Relaxed surfaces of Sc3B3NH (R-3m)

Miller indices refer to the conventional cell with roughly a = 3.2 Å, c = 55.9 Å. A slab's termination, or an adsorbate's site, needn't be the most stable one. Unless it was free, the lattice is the bulk crystal's, which may come from another functional.

A (0001) slab (6 B, 2 H, 2 N and 6 Sc atoms), relaxed in r2SCAN:
16
Lattice="3.1683 0 0 -1.5842 2.7439 0 0 0 32.3256" pbc="T T F"
H 0 0 7.311
Sc 1.584 0.915 8.37
N 0 1.829 9.512
Sc 0 0 10.881
B 1.584 0.915 12.632
B 0 1.829 12.666
Sc 0 0 14.402
B 1.584 0.915 16.165
B 0 1.829 16.161
Sc 0 0 17.924
B 1.584 0.915 19.66
B 0 1.829 19.693
Sc 0 0 21.444
N 1.584 0.915 22.814
Sc 0 1.829 23.956
H 0 0 25.015

A (0 1 -1 11) slab (30 B, 10 H, 10 N and 30 Sc atoms), relaxed in r2SCAN with the first 31 atoms held:
80
Lattice="3.1683 0 0 1.5842 21.1647 0 0 0 27.0203" pbc="T T F"
H 1.584 0.456 11.404
B 3.168 10.294 11.522
Sc 1.584 12.282 11.556
B 3.168 14.235 11.572
B 1.584 5.921 12.278
Sc 3.168 7.874 12.294
B 1.584 9.862 12.328
H 3.168 19.7 12.446
Sc 1.584 18.499 12.836
Sc 1.584 3.448 13.021
B 3.168 5.456 13.066
N 3.168 16.98 13.055
N 3.168 1.872 13.209
B 3.168 13.395 13.198
Sc 1.584 15.404 13.243
Sc 1.584 0.353 13.428
H 1.584 20.316 13.818
B 1.584 8.989 13.936
Sc 3.168 10.977 13.97
B 1.584 12.93 13.986
B 3.168 4.617 14.692
Sc 1.584 6.57 14.708
B 3.168 8.558 14.742
H 1.584 18.396 14.86
Sc 3.168 17.195 15.25
Sc 3.168 2.143 15.435
B 1.584 4.152 15.48
N 1.584 15.676 15.469
N 1.584 0.567 15.623
B 1.584 12.091 15.612
Sc 3.168 14.099 15.657
H 1.584 1.223 7.207
Sc 3.168 10.398 7.526
B 1.584 8.598 7.686
Sc 1.584 21.108 7.991
Sc 1.584 6.107 8.249
N 3.168 19.647 8.206
N 3.168 4.544 8.347
B 3.168 8.099 8.3
Sc 1.584 18.02 8.42
Sc 1.584 3.082 8.519
B 3.168 16.065 8.616
H 3.168 1.802 8.877
Sc 3.168 13.589 9.123
B 1.584 15.565 9.143
B 1.584 11.564 9.166
B 3.168 7.202 9.896
B 3.168 11.174 9.922
H 1.584 21.041 9.948
Sc 1.584 9.174 9.964
Sc 3.168 19.832 10.412
Sc 3.168 4.765 10.612
N 1.584 18.317 10.628
N 1.584 3.177 10.723
B 1.584 6.729 10.662
B 1.584 14.66 10.79
Sc 3.168 1.676 10.944
Sc 3.168 16.734 10.862
Sc 1.584 20.205 15.838
Sc 1.584 9.68 16.328
H 3.168 18.992 16.29
B 3.168 7.693 16.381
B 3.168 11.669 16.369
B 1.584 3.243 17.113
Sc 3.168 5.189 17.145
B 1.584 7.305 17.17
H 3.168 17.076 17.325
B 3.168 2.742 17.662
Sc 1.584 15.816 17.698
Sc 1.584 0.828 17.851
N 3.168 14.36 17.889
B 3.168 10.848 17.962
Sc 1.584 12.807 18.011
N 1.584 20.355 18.045
Sc 3.168 18.911 18.248
B 1.584 10.396 18.579
B 1.584 6.501 18.874
Sc 3.168 8.647 18.883
H 1.584 17.619 19.012
B 3.168 6.306 19.262

A (10-14) slab (24 B, 8 H, 8 N and 24 Sc atoms), relaxed in r2SCAN:
64
Lattice="3.1683 0 0 0 18.9765 0 0 0 29.006" pbc="T T F"
Sc 0 11.853 7.587
B 1.584 13.529 8.264
N 1.584 10.627 8.592
B 0 13.768 9.018
Sc 1.584 15.709 9.511
Sc 0 9.603 9.62
H 0 7.392 9.715
Sc 1.584 12.211 10.273
B 0 17.387 10.27
H 1.584 8.855 10.709
B 0 14.168 10.802
B 1.584 17.692 10.96
Sc 1.584 6.881 11.122
N 0 11.043 11.305
Sc 0 0.662 11.428
B 1.584 14.27 11.692
B 1.584 2.356 12.175
N 0 5.92 12.192
Sc 0 16.144 12.276
Sc 1.584 10.026 12.409
H 1.584 8.019 12.725
B 1.584 18.121 12.741
B 0 2.669 12.862
Sc 0 12.691 12.937
Sc 1.584 4.67 13.25
H 0 9.362 13.497
B 1.584 14.623 13.483
B 0 18.275 13.61
Sc 0 7.343 13.839
N 1.584 11.587 14.063
Sc 1.584 1.168 14.199
B 0 14.75 14.363
B 0 3.168 14.643
Sc 1.584 16.751 14.807
N 1.584 6.332 14.943
Sc 0 10.575 15.167
B 0 18.62 15.396
B 1.584 3.295 15.523
H 0 8.556 15.509
Sc 1.584 13.248 15.756
Sc 0 5.228 16.07
B 0 15.25 16.144
H 1.584 9.9 16.281
B 1.584 18.775 16.265
Sc 1.584 7.892 16.597
Sc 0 1.774 16.73
N 0 11.999 16.814
B 1.584 15.562 16.831
B 1.584 3.648 17.314
Sc 0 17.257 17.578
N 0 6.875 17.701
Sc 1.584 11.038 17.884
B 1.584 0.227 18.046
B 0 3.751 18.204
H 1.584 9.064 18.297
B 0 0.532 18.736
Sc 1.584 5.708 18.733
H 0 10.526 19.292
Sc 0 8.316 19.386
Sc 1.584 2.209 19.495
B 0 4.15 19.988
N 1.584 7.292 20.414
B 1.584 4.389 20.742
Sc 0 6.066 21.419

A (01-12) slab (24 B, 8 H, 8 N and 24 Sc atoms), relaxed in r2SCAN:
64
Lattice="3.1683 0 0 0 18.7101 0 0 0 26.8616" pbc="T T F"
Sc 0 12.922 7.679
Sc 0 16.35 7.946
N 1.584 11.566 8.235
H 0 8.167 8.401
B 1.584 14.555 8.735
Sc 0 10.266 8.982
B 1.584 17.703 9.048
B 1.584 2.811 9.54
Sc 1.584 7.308 9.607
B 0 14.405 9.573
H 1.584 9.296 9.771
B 0 17.801 9.829
B 0 2.776 9.968
Sc 1.584 12.596 10.307
N 0 6.063 10.369
Sc 1.584 16.023 10.699
Sc 1.584 0.793 10.786
N 0 11.197 10.989
Sc 1.584 4.677 11.059
B 0 14.275 11.429
H 1.584 7.906 11.47
Sc 1.584 9.898 11.732
B 0 17.77 11.658
B 0 2.643 11.843
Sc 0 6.996 12.346
B 1.584 14.151 12.323
B 1.584 17.711 12.542
H 0 8.984 12.589
B 1.584 2.529 12.712
Sc 0 12.279 13.034
N 1.584 5.646 13.089
Sc 0 15.848 13.348
Sc 0 0.716 13.514
Sc 0 4.285 13.828
N 1.584 10.918 13.773
B 1.584 14.035 14.149
H 0 7.58 14.273
B 1.584 17.564 14.32
B 1.584 2.414 14.539
Sc 0 9.568 14.516
B 0 13.921 15.018
Sc 1.584 6.666 15.13
B 0 17.505 15.204
B 0 2.289 15.433
H 1.584 8.658 15.392
Sc 1.584 11.887 15.803
N 0 5.367 15.873
Sc 1.584 15.771 16.075
Sc 1.584 0.541 16.162
N 0 10.501 16.493
Sc 1.584 3.968 16.555
B 0 13.788 16.894
B 0 17.473 17.033
H 1.584 7.268 17.09
B 0 2.159 17.288
Sc 1.584 9.256 17.254
B 1.584 13.753 17.322
B 1.584 17.571 17.814
Sc 0 6.298 17.879
B 1.584 2.009 18.127
H 0 8.397 18.46
N 1.584 4.998 18.627
Sc 0 0.214 18.916
Sc 0 3.642 19.182

A (01-18) slab (24 B, 8 H, 8 N and 24 Sc atoms), relaxed in r2SCAN with the first 25 atoms held:
64
Lattice="3.1683 0 0 0 20.0065 0 0 0 24.9291" pbc="T T F"
Sc 0 19.946 10.558
Sc 1.584 3.007 10.781
N 1.584 18.465 10.959
B 0 11.311 11.096
H 0 1.862 11.314
Sc 1.584 9.334 11.302
Sc 0 16.923 11.336
B 0 7.393 11.522
B 1.584 14.923 11.533
B 1.584 7.026 12.36
B 0 14.557 12.372
H 0 0.081 12.579
Sc 0 5.027 12.558
Sc 1.584 12.616 12.592
B 0 10.639 12.797
N 1.584 3.485 12.934
Sc 1.584 18.943 13.112
Sc 0 2.004 13.335
N 0 17.461 13.513
B 1.584 10.308 13.65
H 1.584 0.859 13.868
Sc 0 8.33 13.855
Sc 1.584 15.919 13.889
B 1.584 6.389 14.075
B 0 13.92 14.087
H 0 2.1 7.097
Sc 0 7.029 7.615
Sc 1.584 14.552 7.555
N 1.584 5.55 7.805
B 0 12.778 7.92
Sc 1.584 0.948 8.026
Sc 0 4.083 8.196
N 0 19.491 8.396
B 1.584 12.346 8.571
H 1.584 2.886 8.69
Sc 0 10.361 8.738
Sc 1.584 17.956 8.769
B 1.584 8.386 9.023
B 0 15.906 9.05
B 0 8.022 9.812
B 1.584 15.574 9.825
H 1.584 1.09 9.975
Sc 1.584 6.041 10.037
Sc 0 13.628 10.109
N 0 4.469 10.347
B 1.584 11.603 10.255
B 0 6.039 14.9
B 1.584 13.57 14.917
Sc 1.584 3.909 15.151
Sc 0 11.565 15.16
H 1.584 19.087 15.155
B 1.584 9.634 15.315
N 0 2.359 15.452
Sc 0 17.929 15.678
Sc 1.584 0.959 15.851
B 0 9.244 15.983
N 1.584 16.517 16.074
Sc 0 15.069 16.36
Sc 1.584 7.559 16.47
B 0 5.439 16.702
B 1.584 13.009 16.719
H 0 19.818 16.77
B 1.584 5.29 17.107
B 0 12.874 17.162

A (01-15) slab (24 B, 8 H, 8 N and 24 Sc atoms), relaxed in r2SCAN with the first 26 atoms held:
64
Lattice="3.1683 0 0 1.5842 19.1738 0 0 0 25.9379" pbc="T T F"
Sc 1.584 13.535 10.961
Sc 1.584 7.195 11.288
B 3.168 18.854 11.326
B 3.168 11.64 11.438
Sc 3.168 4.125 11.476
Sc 1.584 16.96 11.802
H 3.168 6.131 11.968
N 1.584 2.71 12.07
B 1.584 11.389 12.318
B 3.168 15.027 12.27
Sc 3.168 1.232 12.649
Sc 3.168 9.434 12.779
B 3.168 18.451 13.11
B 1.584 14.813 13.159
N 1.584 7.956 13.358
H 3.168 4.535 13.46
Sc 3.168 12.88 13.626
Sc 3.168 6.541 13.952
B 1.584 18.2 13.99
Sc 1.584 3.471 14.14
B 1.584 10.986 14.102
Sc 3.168 16.305 14.467
H 1.584 5.477 14.633
N 3.168 2.056 14.735
B 1.584 14.373 14.934
B 3.168 10.735 14.982
Sc 3.168 10.769 7.616
H 3.168 5.883 7.754
N 1.584 9.334 7.997
B 1.584 0.379 8.161
Sc 3.168 14.153 8.417
B 3.168 0.284 8.59
Sc 3.168 7.936 8.575
Sc 1.584 4.844 8.824
B 1.584 12.298 8.841
H 1.584 6.829 9.238
Sc 3.168 17.452 9.19
N 3.168 3.515 9.41
B 3.168 12.025 9.671
B 1.584 15.618 9.673
Sc 1.584 2.005 9.923
Sc 1.584 10.097 10.149
B 3.168 15.423 10.526
B 1.584 19.092 10.459
N 3.168 8.587 10.665
H 1.584 5.211 10.753
Sc 1.584 0.587 15.266
Sc 1.584 8.639 15.487
B 1.584 17.862 15.739
B 3.168 14.215 15.817
N 3.168 7.137 16.007
H 1.584 3.84 16.166
Sc 1.584 12.292 16.245
Sc 1.584 5.812 16.589
B 3.168 17.613 16.568
Sc 3.168 2.75 16.837
B 3.168 10.301 16.824
Sc 1.584 15.819 17.086
B 1.584 10.205 17.272
N 1.584 1.367 17.418
H 3.168 4.778 17.659
B 3.168 13.833 17.67
Sc 1.584 19.112 17.8
B 1.584 13.717 18.117

A (10-11) slab (24 B, 8 H, 8 N and 24 Sc atoms), relaxed in r2SCAN with the first 29 atoms held:
64
Lattice="3.1683 0 0 -1.5842 18.6429 0 0 0 28.2557" pbc="T T F"
B 0 3.575 11.76
B 0 0.091 11.931
B 1.584 15.213 12.104
Sc 1.584 10.9 12.316
H 1.584 8.837 12.417
Sc 1.584 5.44 12.584
Sc 1.584 1.896 12.758
Sc 0 17.016 12.931
Sc 0 13.472 13.105
H 0 10.075 13.272
Sc 0 8.012 13.373
B 0 3.699 13.585
B 0 0.178 13.758
B 1.584 15.337 13.929
N 1.584 12.221 14.082
N 1.584 6.826 14.347
B 1.584 3.709 14.5
B 1.584 0.226 14.672
B 0 15.348 14.845
Sc 0 11.035 15.056
H 0 8.972 15.158
Sc 0 5.575 15.325
Sc 0 2.031 15.499
Sc 1.584 17.151 15.672
Sc 1.584 13.606 15.846
H 1.584 10.21 16.013
Sc 1.584 8.147 16.114
B 1.584 3.833 16.326
B 1.584 0.312 16.499
Sc 0 16.824 7.557
Sc 0 13.285 7.786
B 1.584 15.088 8.543
B 1.584 18.376 8.459
N 1.584 12.002 8.555
B 0 18.573 9.218
H 0 8.6 9.324
B 0 15.071 9.397
Sc 0 10.829 9.503
Sc 0 1.813 9.992
Sc 1.584 16.875 10.272
Sc 1.584 13.353 10.399
H 1.584 9.932 10.472
Sc 1.584 7.884 10.653
B 1.584 0.082 11.043
B 1.584 3.392 11
B 0 15.201 11.225
N 0 12.049 11.319
N 0 6.831 11.6
N 0 12.208 16.833
B 0 15.446 16.776
N 0 7.009 17.11
B 0 0.504 17.246
B 0 3.816 17.215
B 1.584 15.47 17.256
Sc 1.584 11.173 17.779
Sc 1.584 5.703 17.989
H 1.584 9.128 17.951
Sc 1.584 2.088 18.258
B 0 3.971 19.028
Sc 0 8.218 18.951
H 0 10.448 19.11
B 1.584 4.114 19.798
N 1.584 7.064 19.84
Sc 0 5.708 20.678

A (11-26) slab (42 B, 14 H, 14 N and 42 Sc atoms), relaxed in r2SCAN:
112
Lattice="5.4877 0 0 1.8292 18.8881 0 0 0 25.6116" pbc="T T F"
Sc 5.24 5.037 7.598
H 5.433 8.537 7.652
N 3.562 6.341 7.772
H 1.885 9.741 7.836
B 6.613 15.095 7.812
B 2.671 15.215 7.782
Sc 4.59 16.955 7.824
Sc 1.906 7.643 7.866
Sc 5.395 10.554 8.294
B 2.638 18.69 8.348
B 6.508 18.68 8.35
Sc 2.716 1.592 8.426
N 3.764 11.75 8.617
Sc 2.094 13.112 8.691
B 0.81 3.268 8.938
B 4.573 3.305 8.965
Sc 2.67 4.913 9.079
N 0.868 6.257 9.108
B 3.738 14.994 9.056
B 5.514 14.956 9.053
Sc 4.58 7.424 9.32
H 2.717 8.288 9.475
Sc 1.855 16.684 9.45
H 4.583 9.451 9.648
B 3.677 18.415 9.706
B 5.469 18.418 9.704
Sc 2.722 10.343 9.763
N 6.429 11.538 9.904
Sc 5.457 1.28 10.078
Sc 4.645 12.83 10.22
B 3.611 2.919 10.381
B 1.778 2.96 10.384
B 2.783 14.606 10.609
B 6.453 14.651 10.602
Sc 5.426 4.735 10.706
N 3.611 6.005 10.842
Sc 4.599 16.367 10.91
Sc 1.809 7.22 11.009
H 5.441 8.022 11.093
H 1.858 9.233 11.277
B 2.74 18.13 11.287
B 6.407 18.124 11.284
Sc 5.5 10.049 11.412
Sc 2.719 0.975 11.599
N 3.685 11.266 11.609
Sc 1.878 12.574 11.809
B 0.876 2.661 11.939
B 4.53 2.698 11.944
B 5.526 14.325 12.127
B 3.702 14.359 12.138
Sc 2.702 4.479 12.227
N 0.891 5.753 12.428
Sc 1.85 16.077 12.462
Sc 4.555 6.947 12.608
H 2.72 7.791 12.726
B 3.668 17.821 12.804
B 5.478 17.83 12.807
H 4.597 8.971 12.885
Sc 2.762 9.815 13.003
Sc 5.466 0.685 13.15
N 6.426 11.009 13.183
Sc 4.615 12.284 13.385
B 1.791 2.438 13.485
B 3.615 2.403 13.474
B 2.787 14.064 13.667
B 6.441 14.101 13.673
Sc 5.439 4.188 13.802
N 3.632 5.496 14.003
Sc 4.598 15.787 14.012
Sc 1.817 6.713 14.199
H 5.459 7.529 14.335
B 2.739 17.526 14.327
B 6.406 17.521 14.325
H 1.876 8.74 14.519
Sc 5.508 9.542 14.602
Sc 2.718 0.395 14.701
N 3.706 10.758 14.77
Sc 1.891 12.027 14.905
B 0.864 2.111 15.01
B 4.534 2.156 15.003
B 3.706 13.844 15.231
B 5.539 13.802 15.227
Sc 2.672 3.932 15.392
Sc 1.86 15.483 15.533
N 0.888 5.224 15.708
Sc 4.595 6.419 15.849
B 3.677 17.232 15.908
B 5.469 17.235 15.906
H 2.734 7.311 15.963
H 4.6 8.475 16.137
Sc 5.462 0.078 16.161
Sc 2.737 9.338 16.292
N 6.449 10.506 16.503
Sc 4.647 11.849 16.533
B 1.803 1.807 16.558
B 3.579 1.769 16.556
B 2.744 13.457 16.647
B 6.507 13.494 16.674
Sc 5.223 3.65 16.92
N 3.553 5.013 16.995
Sc 4.601 15.17 17.185
Sc 1.922 6.208 17.318
B 2.638 16.97 17.262
B 6.508 16.96 17.264
Sc 5.411 9.119 17.745
B 4.646 1.547 17.83
B 0.704 1.667 17.799
H 5.432 7.021 17.776
N 3.755 10.422 17.84
Sc 4.557 18.695 17.788
H 1.884 8.225 17.96
Sc 2.077 11.726 18.014

A (11-29) slab (42 B, 14 H, 14 N and 42 Sc atoms), relaxed in r2SCAN:
112
Lattice="5.4877 0 0 -0.9146 19.2174 0 0 0 25.8526" pbc="T T F"
H 2.326 8.183 7.034
B 3.85 14.527 7.732
B -0.091 14.642 7.715
Sc 2.527 10.058 7.82
Sc 1.834 16.39 7.894
Sc -0.196 4.187 8.227
N 0.918 11.085 8.24
N 3.64 5.444 8.515
Sc 4.782 12.492 8.497
B -0.105 18.074 8.548
Sc 2.036 6.796 8.591
B 3.765 18.068 8.551
H 0.046 7.689 8.664
Sc 2.728 0.649 8.767
B 0.978 14.329 8.968
B 2.753 14.291 8.965
H 1.903 8.793 9.143
B 0.828 2.279 9.414
B 4.599 2.317 9.436
Sc 0.004 9.629 9.419
N 3.654 10.802 9.49
Sc 4.587 15.988 9.489
Sc 2.699 3.934 9.681
N 0.907 5.265 9.806
B 0.934 17.699 9.882
B 2.724 17.702 9.879
Sc 1.864 12.116 9.97
Sc 4.628 6.425 10.134
Sc 5.469 0.205 10.386
H 2.744 7.256 10.353
B 0.021 13.821 10.488
B 3.688 13.866 10.486
H 4.57 8.404 10.714
B 3.629 1.818 10.815
B 1.8 1.858 10.822
Sc 2.746 9.245 10.92
Sc 1.845 15.561 10.925
N 0.92 10.421 11.215
Sc -0.04 3.611 11.289
B -0.003 17.289 11.434
B 3.664 17.284 11.432
N 3.636 4.863 11.532
Sc 4.598 11.722 11.538
Sc 1.841 6.053 11.785
Sc 1.815 18.995 11.877
H -0.003 6.853 11.965
B 2.762 13.421 11.979
B 0.942 13.46 11.994
B 0.893 1.435 12.347
H 1.858 8.024 12.272
B 4.548 1.473 12.356
Sc 4.586 15.151 12.45
Sc 0.001 8.846 12.498
Sc 2.721 3.218 12.779
N 3.663 10.034 12.766
B 0.923 16.863 12.925
B 2.735 16.871 12.928
N 0.911 4.482 13.086
Sc 1.852 11.298 13.073
Sc 4.572 5.67 13.355
Sc 4.561 18.583 13.403
B 0.025 13.044 13.497
B 3.68 13.081 13.505
H 2.715 6.493 13.581
B 1.811 1.095 13.874
B 3.631 1.056 13.858
H 4.577 7.664 13.887
Sc 1.844 14.739 13.975
Sc 2.732 8.463 14.068
Sc -0.025 2.794 14.314
N 0.937 9.654 14.321
B -0.005 16.449 14.421
B 3.662 16.444 14.418
N 3.653 4.096 14.637
Sc 4.613 10.905 14.564
Sc 1.827 5.271 14.932
Sc 1.813 18.173 14.928
B 0.944 12.698 15.038
B 2.773 12.659 15.031
H 0.003 6.112 15.139
B 0.885 0.65 15.367
B 4.552 0.695 15.364
H 1.829 7.261 15.499
Sc 4.592 14.311 15.467
Sc -0.055 8.092 15.718
Sc 2.71 2.4 15.882
N 3.666 9.251 16.047
B 0.934 16.032 15.974
B 2.725 16.034 15.971
Sc 1.875 10.582 16.171
N 0.919 3.714 16.362
Sc 4.569 4.887 16.434
B -0.026 12.199 16.417
B 3.745 12.237 16.439
Sc 4.559 17.746 16.364
H 2.67 5.723 16.709
B 1.82 0.226 16.888
B 3.595 0.187 16.884
Sc 1.845 13.868 17.086
H 4.527 6.827 17.188
Sc 2.537 7.72 17.261
N 0.934 9.072 17.338
B -0.106 15.665 17.302
B 3.764 15.659 17.305
Sc 5.279 2.025 17.355
N 3.655 3.431 17.612
Sc 4.769 10.33 17.626
Sc 2.046 4.458 18.033
Sc 1.825 17.344 17.959
B 3.749 19.091 18.137
B -0.192 19.207 18.121
H 2.247 6.333 18.819

A (11-20) slab (42 B, 14 H, 14 N and 42 Sc atoms), relaxed in r2SCAN:
112
Lattice="5.4877 0 0 1.8292 18.6205 0 0 0 24.405" pbc="T T F"
H 5.448 8.698 7.085
H 1.869 9.922 7.085
Sc 5.45 1.759 7.414
Sc 5.183 5.231 7.415
Sc 1.918 7.855 7.429
Sc 5.399 10.766 7.429
Sc 2.134 13.39 7.415
Sc 1.867 16.862 7.414
N 3.588 6.641 7.548
N 3.729 11.98 7.548
B 3.558 0.007 7.672
B 1.86 3.506 7.666
B 3.485 3.491 7.657
B 3.832 15.129 7.657
B 5.457 15.114 7.666
B 3.759 18.613 7.672
N 0.874 6.63 8.868
Sc 4.605 7.843 8.911
H 2.722 8.72 8.944
H 4.595 9.901 8.944
Sc 2.712 10.777 8.911
N 6.443 11.99 8.868
B 0.83 3.498 9.039
Sc 2.656 5.362 9.022
Sc 4.661 13.259 9.022
B 6.487 15.123 9.039
B 4.594 0.002 9.054
Sc 2.711 1.764 9.115
B 4.527 3.537 9.068
B 2.79 15.083 9.068
Sc 4.606 16.856 9.115
B 2.723 18.618 9.054
Sc 5.463 1.775 10.628
B 3.61 3.511 10.648
B 1.783 3.556 10.647
Sc 5.435 5.331 10.608
N 3.637 6.648 10.603
Sc 1.811 7.878 10.603
H 5.458 8.708 10.58
H 1.859 9.913 10.58
Sc 5.506 10.743 10.603
N 3.68 11.972 10.603
Sc 1.882 13.289 10.608
B 3.707 15.109 10.648
B 5.534 15.065 10.647
Sc 1.854 16.846 10.628
B 3.659 0.004 10.655
B 3.658 18.616 10.655
B 0.902 0.002 12.203
Sc 2.715 1.781 12.203
B 0.86 3.525 12.203
B 4.535 3.558 12.203
Sc 2.7 5.354 12.203
N 0.886 6.644 12.203
Sc 4.56 7.844 12.203
H 2.728 8.71 12.203
H 4.589 9.911 12.203
Sc 2.757 10.777 12.203
N 6.431 11.977 12.203
Sc 4.617 13.267 12.203
B 2.782 15.063 12.203
B 6.457 15.095 12.203
Sc 4.602 16.84 12.203
B 6.415 18.618 12.203
B 3.659 0.004 13.75
Sc 5.463 1.775 13.777
B 3.61 3.511 13.757
B 1.783 3.556 13.758
Sc 5.435 5.331 13.797
N 3.637 6.648 13.802
Sc 1.811 7.878 13.802
H 5.458 8.708 13.825
H 1.859 9.913 13.825
Sc 5.506 10.743 13.802
N 3.68 11.972 13.802
Sc 1.882 13.289 13.797
B 3.707 15.109 13.757
B 5.534 15.065 13.758
Sc 1.854 16.846 13.777
B 3.658 18.616 13.75
Sc 2.711 1.764 15.29
B 4.527 3.537 15.337
B 2.79 15.083 15.337
Sc 4.606 16.856 15.29
B 4.594 0.002 15.351
B 0.83 3.498 15.366
Sc 2.656 5.362 15.383
Sc 4.661 13.259 15.383
B 6.487 15.123 15.366
B 2.723 18.618 15.351
N 0.874 6.63 15.537
Sc 4.605 7.843 15.494
H 2.722 8.72 15.461
H 4.595 9.901 15.461
Sc 2.712 10.777 15.494
N 6.443 11.99 15.537
B 3.558 0.007 16.733
B 1.86 3.506 16.739
B 3.485 3.491 16.748
B 3.832 15.129 16.748
B 5.457 15.114 16.739
B 3.759 18.613 16.733
N 3.588 6.641 16.857
N 3.729 11.98 16.857
Sc 5.45 1.759 16.991
Sc 5.183 5.231 16.99
Sc 1.918 7.855 16.976
Sc 5.399 10.766 16.976
Sc 2.134 13.39 16.99
Sc 1.867 16.862 16.991
H 5.448 8.698 17.32
H 1.869 9.922 17.32

A (1 1 -2 12) slab (42 B, 14 H, 14 N and 42 Sc atoms), relaxed in r2SCAN:
112
Lattice="5.4877 0 0 1.8292 19.6692 0 0 0 26.4743" pbc="T T F"
Sc 5.232 4.765 7.587
N 3.563 6.015 7.948
Sc 2.696 1.274 8.019
Sc 1.903 7.296 8.239
H 5.431 8.208 8.161
H 1.88 9.374 8.515
B 0.802 2.769 8.634
B 4.565 2.813 8.667
Sc 2.663 4.422 9.036
Sc 5.392 10.102 9.094
B 3.745 18.813 9.057
B 5.348 18.827 9.055
N 0.859 5.727 9.248
B 6.607 14.7 9.325
B 2.659 14.815 9.318
Sc 5.447 0.623 9.422
Sc 4.577 6.862 9.644
N 3.761 11.245 9.586
Sc 4.578 16.559 9.567
H 2.711 7.69 9.924
Sc 2.092 12.588 9.863
B 1.765 2.32 10.063
B 3.615 2.285 10.053
H 4.58 8.815 10.269
B 2.718 18.229 10.324
B 6.39 18.232 10.329
Sc 2.718 9.683 10.508
B 3.731 14.397 10.528
B 5.512 14.367 10.523
Sc 5.425 3.993 10.6
N 6.428 10.842 10.826
N 3.61 5.251 10.941
Sc 2.712 0.227 11.029
Sc 1.848 16.044 11.175
Sc 1.805 6.403 11.286
Sc 4.644 12.071 11.331
B 0.86 1.791 11.534
B 4.535 1.824 11.546
H 5.44 7.188 11.485
H 1.863 8.351 11.847
B 3.661 17.643 11.761
B 5.469 17.647 11.76
B 2.776 13.761 11.989
B 6.461 13.81 11.992
Sc 2.699 3.53 12.094
Sc 5.505 9.139 12.099
Sc 1.8 19.307 12.389
N 0.886 4.753 12.479
N 3.686 10.299 12.472
Sc 4.599 15.447 12.579
Sc 4.556 5.894 12.827
Sc 1.882 11.565 12.868
B 1.776 1.336 13.042
B 3.622 1.302 13.028
H 2.716 6.712 13.076
B 2.748 17.121 13.239
B 6.398 17.114 13.236
H 4.601 7.853 13.399
B 5.541 13.23 13.433
B 3.695 13.263 13.446
Sc 5.435 3 13.606
Sc 2.761 8.672 13.647
Sc 4.548 18.787 13.895
N 3.631 4.267 14.002
N 0.943 9.813 13.995
Sc 1.858 14.928 14.085
Sc 1.812 5.427 14.375
Sc 4.618 11.035 14.38
B 0.856 0.756 14.482
B 4.541 0.805 14.486
H 5.454 6.215 14.627
B 3.677 16.588 14.714
B 5.485 16.591 14.714
B 2.782 12.741 14.928
B 6.457 12.775 14.94
H 1.877 7.378 14.989
Sc 2.673 2.494 15.144
Sc 5.512 8.163 15.189
Sc 1.811 18.19 15.3
Sc 4.605 14.338 15.445
N 3.707 9.314 15.533
N 0.889 3.723 15.648
B 3.586 0.169 15.946
Sc 1.892 10.572 15.874
B 1.805 0.199 15.952
Sc 4.599 4.883 15.966
B 2.756 16.003 16.146
H 2.737 5.751 16.205
B 6.428 16.006 16.15
B 5.552 12.245 16.412
B 3.702 12.28 16.421
H 4.605 6.875 16.55
Sc 5.225 1.978 16.612
Sc 2.74 7.704 16.83
N 3.556 3.321 16.888
Sc 4.569 17.676 16.907
Sc 1.87 13.943 17.052
B 2.539 19.535 17.15
N 0.97 8.838 17.226
B 6.487 19.42 17.156
Sc 1.925 4.463 17.381
Sc 4.654 10.144 17.438
B 3.798 15.408 17.419
B 5.401 15.422 17.417
B 2.752 11.753 17.807
B 6.515 11.797 17.841
H 5.437 5.192 17.96
Sc 5.414 7.269 18.236
H 1.886 6.358 18.313
N 3.754 8.551 18.526
Sc 4.621 13.292 18.455
Sc 2.085 9.801 18.887
